Relaxed structures from a DFT study of the etch step (*Ge)2(*SiH)GeH + HF(g) + HF(g) → (*Ge)2(*SiH)GeF + HF(g) + H2(g) (HF replacing H, with a second HF as the proton's relay) on Si0.5Ge0.5(100)-(2×1), with one H on each dimer atom

They can include metastable forms and reference structures, such as a clean host or a free molecule. Learned potentials proposed many of the starting structures, and made any amorphous part.

A slab (F2Ge28H26Si28), relaxed in r2SCAN+rVV10 with the first 32 atoms held:
84
Lattice="11.0667 0 0 0 11.0667 0 0 0 27.5" pbc="T T F"
H 3.598 0.842 6.015
H 9.121 0.841 6.005
H 4.704 1.916 6.021
H 10.257 1.954 6.036
H 0.807 3.582 6.037
H 6.372 3.599 6.017
H 1.93 4.685 6.029
H 7.483 4.721 6.046
H 9.133 6.326 6.044
H 3.584 6.371 6
H 4.724 7.489 6.036
H 10.237 7.505 6.044
H 0.831 9.102 6.049
H 6.342 9.119 6.042
H 1.928 10.234 6.017
H 7.467 10.225 6.018
Ge 2.767 0 6.959
Ge 8.3 0 6.959
Si 0 2.767 6.959
Ge 5.533 2.767 6.959
Ge 2.767 5.533 6.959
Si 8.3 5.533 6.959
Si 0 8.3 6.959
Si 5.533 8.3 6.959
Si 1.383 1.383 8.343
Ge 6.917 1.383 8.343
Si 4.15 4.15 8.343
Ge 9.683 4.15 8.343
Si 1.383 6.917 8.343
Si 6.917 6.917 8.343
Ge 4.15 9.683 8.343
Ge 9.683 9.683 8.343
Si 2.727 2.806 9.674
Si 0.05 5.513 9.702
Ge 5.533 5.533 9.721
Ge 2.753 8.279 9.742
Si 8.257 8.306 9.687
Si 5.551 11.047 9.715
Ge 11.064 0.044 9.76
Ge 8.333 2.739 9.787
Ge 4.12 1.383 10.987
Ge 9.668 6.906 10.983
Si 1.368 4.127 11.131
Si 6.933 4.161 11.058
Si 1.393 9.701 11.057
Si 9.71 1.391 11.231
Ge 4.165 6.922 11.221
Ge 6.91 9.671 11.171
Si 8.277 5.551 12.346
Ge 5.54 2.771 12.37
Ge 11.046 8.332 12.368
Si 2.767 11.056 12.354
Si 0.041 2.754 12.571
Ge 2.727 5.495 12.609
Si 5.54 8.311 12.639
Ge 8.346 11.051 12.652
Si 1.455 1.28 13.823
Ge 9.652 4.25 13.823
Si 6.997 6.848 13.839
Si 4.079 9.776 13.835
Ge 6.821 1.417 13.947
Ge 4.216 4.074 13.938
Ge 1.288 6.989 13.921
Si 9.78 9.601 13.935
Si 4.977 0.455 15.122
Ge 3.249 2.181 15.144
Ge 7.765 3.356 15.093
Si 6.046 5.097 15.096
Si 10.53 6.048 15.127
Ge 8.802 7.771 15.136
Ge 2.267 8.876 15.122
Si 0.51 10.589 15.085
F 8.218 10.815 16.416
H 5.304 0.037 16.514
H 5.732 5.483 16.503
H 10.872 5.624 16.517
H 0.187 11.005 16.479
H 2.821 2.531 16.577
H 8.237 3.117 16.57
H 8.378 8.095 16.57
H 2.674 8.527 16.563
H 7.826 0.269 17.095
H 7.558 2.216 17.513
F 7.255 1.489 18.045

A slab (F2Ge28H26Si28), relaxed in r2SCAN+rVV10 with the first 32 atoms held:
84
Lattice="11.0667 0 0 0 11.0667 0 0 0 27.5" pbc="T T F"
H 3.598 0.842 6.015
H 9.121 0.841 6.005
H 4.704 1.916 6.021
H 10.257 1.954 6.036
H 0.807 3.582 6.037
H 6.372 3.599 6.017
H 1.93 4.685 6.029
H 7.483 4.721 6.046
H 9.133 6.326 6.044
H 3.584 6.371 6
H 4.724 7.489 6.036
H 10.237 7.505 6.044
H 0.831 9.102 6.049
H 6.342 9.119 6.042
H 1.928 10.234 6.017
H 7.467 10.225 6.018
Ge 2.767 0 6.959
Ge 8.3 0 6.959
Si 0 2.767 6.959
Ge 5.533 2.767 6.959
Ge 2.767 5.533 6.959
Si 8.3 5.533 6.959
Si 0 8.3 6.959
Si 5.533 8.3 6.959
Si 1.383 1.383 8.343
Ge 6.917 1.383 8.343
Si 4.15 4.15 8.343
Ge 9.683 4.15 8.343
Si 1.383 6.917 8.343
Si 6.917 6.917 8.343
Ge 4.15 9.683 8.343
Ge 9.683 9.683 8.343
Si 2.722 2.807 9.673
Si 0.049 5.512 9.704
Ge 5.535 5.535 9.722
Ge 2.756 8.278 9.741
Si 8.258 8.299 9.688
Si 5.55 11.045 9.714
Ge 11.065 0.048 9.759
Ge 8.333 2.743 9.787
Ge 4.113 1.381 10.978
Ge 9.663 6.896 10.991
Si 1.367 4.129 11.136
Si 6.937 4.167 11.063
Si 1.397 9.703 11.051
Si 9.716 1.403 11.228
Ge 4.165 6.92 11.224
Ge 6.905 9.66 11.168
Ge 5.526 2.778 12.351
Si 8.279 5.545 12.375
Ge 11.054 8.328 12.354
Si 2.769 11.056 12.355
Si 0.039 2.765 12.585
Ge 2.729 5.494 12.613
Ge 8.346 11.052 12.622
Si 5.54 8.302 12.65
Si 1.462 1.286 13.822
Si 4.079 9.774 13.839
Ge 6.814 1.419 13.9
Ge 4.227 4.077 13.943
Ge 9.649 4.249 13.872
Si 6.995 6.842 13.869
Ge 1.283 6.99 13.918
Si 9.782 9.606 13.904
Si 4.991 0.457 15.108
Ge 3.259 2.181 15.144
Ge 7.751 3.315 15.107
Si 6.051 5.081 15.131
Ge 8.802 7.801 15.141
Ge 2.261 8.875 15.121
Si 0.506 10.592 15.066
Si 10.531 6.074 15.152
H 5.362 0.05 16.494
H 5.698 5.454 16.528
H 10.919 5.68 16.535
H 0.157 11.006 16.458
H 2.834 2.524 16.58
H 8.098 2.852 16.558
H 8.385 8.218 16.553
H 2.657 8.532 16.565
H 9.234 3.219 17.474
F 8.289 5.753 17.708
H 8.897 5.11 18.017
F 9.758 3.659 18.128

A slab (F2Ge28H26Si28), relaxed in r2SCAN+rVV10 with the first 32 atoms held:
84
Lattice="11.0667 0 0 0 11.0667 0 0 0 27.5" pbc="T T F"
H 3.598 0.842 6.015
H 9.121 0.841 6.005
H 4.704 1.916 6.021
H 10.257 1.954 6.036
H 0.807 3.582 6.037
H 6.372 3.599 6.017
H 1.93 4.685 6.029
H 7.483 4.721 6.046
H 9.133 6.326 6.044
H 3.584 6.371 6
H 4.724 7.489 6.036
H 10.237 7.505 6.044
H 0.831 9.102 6.049
H 6.342 9.119 6.042
H 1.928 10.234 6.017
H 7.467 10.225 6.018
Ge 2.767 0 6.959
Ge 8.3 0 6.959
Si 0 2.767 6.959
Ge 5.533 2.767 6.959
Ge 2.767 5.533 6.959
Si 8.3 5.533 6.959
Si 0 8.3 6.959
Si 5.533 8.3 6.959
Si 1.383 1.383 8.343
Ge 6.917 1.383 8.343
Si 4.15 4.15 8.343
Ge 9.683 4.15 8.343
Si 1.383 6.917 8.343
Si 6.917 6.917 8.343
Ge 4.15 9.683 8.343
Ge 9.683 9.683 8.343
Si 2.725 2.805 9.674
Si 0.049 5.512 9.701
Ge 5.533 5.533 9.721
Ge 2.753 8.279 9.742
Si 8.259 8.305 9.687
Si 5.551 11.048 9.714
Ge 11.065 0.044 9.762
Ge 8.333 2.739 9.788
Ge 4.118 1.383 10.984
Ge 9.667 6.903 10.983
Si 1.362 4.122 11.131
Si 6.933 4.161 11.06
Si 1.394 9.7 11.06
Si 9.712 1.393 11.233
Ge 4.164 6.922 11.22
Ge 6.914 9.675 11.169
Ge 5.539 2.768 12.367
Si 8.278 5.55 12.35
Ge 11.045 8.329 12.368
Si 2.77 11.056 12.356
Si 0.037 2.753 12.582
Ge 2.722 5.49 12.602
Si 5.543 8.317 12.631
Ge 8.35 11.055 12.654
Si 1.461 1.278 13.83
Ge 9.641 4.249 13.843
Si 6.996 6.858 13.833
Si 4.089 9.778 13.832
Ge 6.82 1.42 13.947
Ge 4.21 4.072 13.931
Ge 1.285 6.979 13.917
Si 9.785 9.603 13.937
Si 4.986 0.452 15.13
Ge 3.257 2.178 15.149
Ge 7.73 3.371 15.098
Si 6.027 5.117 15.082
Si 10.524 6.053 15.136
Ge 8.798 7.78 15.136
Ge 2.285 8.855 15.108
Si 0.536 10.565 15.075
H 5.328 0.033 16.518
H 5.711 5.498 16.489
H 10.864 5.634 16.529
H 0.246 10.944 16.485
F 8.427 11.031 16.492
H 2.827 2.534 16.58
H 8.048 3.152 16.618
H 8.364 8.122 16.566
H 2.686 8.512 16.552
H 9.08 0.534 16.855
H 9.293 2.529 17.043
F 9.954 1.903 17.315

A slab (F2Ge28H26Si28), relaxed in r2SCAN+rVV10 with the first 32 atoms held:
84
Lattice="11.0667 0 0 0 11.0667 0 0 0 27.5" pbc="T T F"
H 3.598 0.842 6.015
H 9.121 0.841 6.005
H 4.704 1.916 6.021
H 10.257 1.954 6.036
H 0.807 3.582 6.037
H 6.372 3.599 6.017
H 1.93 4.685 6.029
H 7.483 4.721 6.046
H 9.133 6.326 6.044
H 3.584 6.371 6
H 4.724 7.489 6.036
H 10.237 7.505 6.044
H 0.831 9.102 6.049
H 6.342 9.119 6.042
H 1.928 10.234 6.017
H 7.467 10.225 6.018
Ge 2.767 0 6.959
Ge 8.3 0 6.959
Si 0 2.767 6.959
Ge 5.533 2.767 6.959
Ge 2.767 5.533 6.959
Si 8.3 5.533 6.959
Si 0 8.3 6.959
Si 5.533 8.3 6.959
Si 1.383 1.383 8.343
Ge 6.917 1.383 8.343
Si 4.15 4.15 8.343
Ge 9.683 4.15 8.343
Si 1.383 6.917 8.343
Si 6.917 6.917 8.343
Ge 4.15 9.683 8.343
Ge 9.683 9.683 8.343
Si 2.727 2.806 9.674
Si 0.052 5.512 9.702
Ge 5.532 5.533 9.722
Ge 2.754 8.276 9.742
Si 8.257 8.305 9.686
Si 5.55 11.048 9.715
Ge 11.064 0.045 9.76
Ge 8.33 2.741 9.787
Ge 4.119 1.384 10.988
Ge 9.667 6.903 10.98
Si 1.373 4.128 11.134
Si 6.931 4.161 11.062
Si 1.397 9.701 11.054
Si 9.712 1.398 11.228
Ge 4.163 6.919 11.224
Ge 6.905 9.666 11.17
Si 8.279 5.55 12.347
Ge 5.531 2.778 12.376
Ge 11.053 8.324 12.361
Si 2.769 11.055 12.354
Si 0.042 2.759 12.57
Ge 2.734 5.489 12.622
Si 5.535 8.309 12.643
Ge 8.34 11.056 12.639
Si 1.461 1.287 13.815
Ge 9.649 4.25 13.826
Si 6.99 6.838 13.84
Si 4.082 9.782 13.841
Ge 6.812 1.419 13.942
Ge 1.289 6.989 13.926
Si 9.782 9.605 13.912
Ge 4.22 4.069 13.969
Si 4.977 0.457 15.139
Ge 7.78 3.335 15.103
Si 6.061 5.087 15.121
Si 10.525 6.054 15.13
Ge 8.797 7.781 15.119
Ge 2.265 8.88 15.123
Si 0.509 10.594 15.067
Ge 3.24 2.175 15.165
H 5.337 0.02 16.516
H 8.285 2.971 16.538
H 5.757 5.511 16.516
H 10.855 5.639 16.525
H 8.372 8.147 16.549
H 0.164 11.008 16.459
H 2.765 2.513 16.58
H 2.661 8.537 16.568
F 5.263 2.83 17.547
H 7.838 3.681 17.824
H 5.906 3.265 18.076
F 7.352 3.936 18.593
